Computed properties of Ti4CdAu (Pmmn)

This crystal was built from Ti2Au (I4/mmm; itself a constructed crystal) by making a 2 + 2 superlattice of Au and Cd (100) planes.

Structure relaxed by r2SCAN in our DFT code. Relaxed separately: the hybrid HSE06 (our DFT code) and PBEsol (our DFT code).

Computing times, on virtual CPUs of a shared AMD EPYC server
Method | k-points | One run
r2SCAN (our DFT code) | 11×6×3 | 94 s on 1 CPU
r2SCAN (VASP) | 11×6×3 | not given
PBEsol (our DFT code) | 11×6×3 | 65 s on 1 CPU
mBEEF (VASP) | 11×6×3 | not given
HSE06 (our DFT code) | 10×6×3 | 77 s on 8 CPUs
One run is the wall time to compute the 12-atom cell from scratch, at fixed geometry with those k-points, plus any analysis of its bands, orbitals and charges, which differs between methods.

HSE06 tends to make a metal's bands too wide and its moments too large, so a GGA is often nearer to measurement. The density of states is a broadened average over interpolated bands, and can be 20% or more from the value at the Fermi level itself.

Property | r2SCAN | HSE06 | PBEsol
Formation energy (eV/atom) | −0.212 | −0.195 | −0.213
Volume per atom (Å³) | 17.52 | 17.46 | 17.00
Bulk modulus (GPa) | n/a | n/a | 126
Density of states within 0.4 eV of E_F (states/eV per atom) | 0.89 | 0.57 | 0.94
Shear modulus (GPa) | n/a | n/a | 42
Debye temperature from elasticity (K) | n/a | n/a | 295

It has no band gap in r2SCAN, and the states at the Fermi level are mainly Ti d. It has none in HSE06 either. The machine-learned potential PET-OMAD-S has no result, as it relaxes the crystal to another structure.

At 0 K, PBEsol finds no imaginary vibration at the zone centre.

The crystal is orthorhombic (Pmmn). Its primitive cell in JSON:
{"lattice_angstrom": [[0.0, 3.0327, 0.0], [0.0, 0.0, 6.034], [11.4905, 0.0, 0.0]], "species": ["Ti", "Ti", "Ti", "Ti", "Ti", "Ti", "Ti", "Ti", "Cd", "Cd", "Au", "Au"], "fractional": [[0.0, 0.9945, 0.3266], [0.0, 0.506, 0.3321], [0.5, 0.2555, 0.8266], [0.5, 0.744, 0.8321], [0.0, 0.9945, 0.6734], [0.0, 0.506, 0.6679], [0.5, 0.2555, 0.1734], [0.5, 0.744, 0.1679], [0.0, 0.0046, 0.0], [0.5, 0.2454, 0.5], [0.0, 0.4995, 0.0], [0.5, 0.7505, 0.5]]}